Relaxed surfaces of NCa2Na2 (P-3m1)

Miller indices refer to the conventional cell with roughly a = 3.6 Å, c = 12.1 Å. A slab's termination, or an adsorbate's site, needn't be the most stable one. Unless it was free, the lattice is the bulk crystal's, which may come from another functional.

A (0001) slab (2 Ca, 1 N and 2 Na atoms), relaxed in r2SCAN+rVV10 with the first 2 atoms held:
5
Lattice="3.6076 0 0 -1.8038 3.1242 0 0 0 24.1442" pbc="T T F"
Ca 0 2.083 9.992
Na 1.804 1.041 13.45
Ca 1.804 1.041 7.506
N 0 0 8.69
Na 0 2.083 16.507

A (0001) slab (2 Ca, 1 N and 2 Na atoms), relaxed in r2SCAN+rVV10:
5
Lattice="3.6076 0 0 -1.8038 3.1242 0 0 0 24.418" pbc="T T F"
Na 0 2.083 7.609
Ca 1.804 1.041 10.968
N 0 0 12.209
Ca 0 2.083 13.45
Na 1.804 1.041 16.809
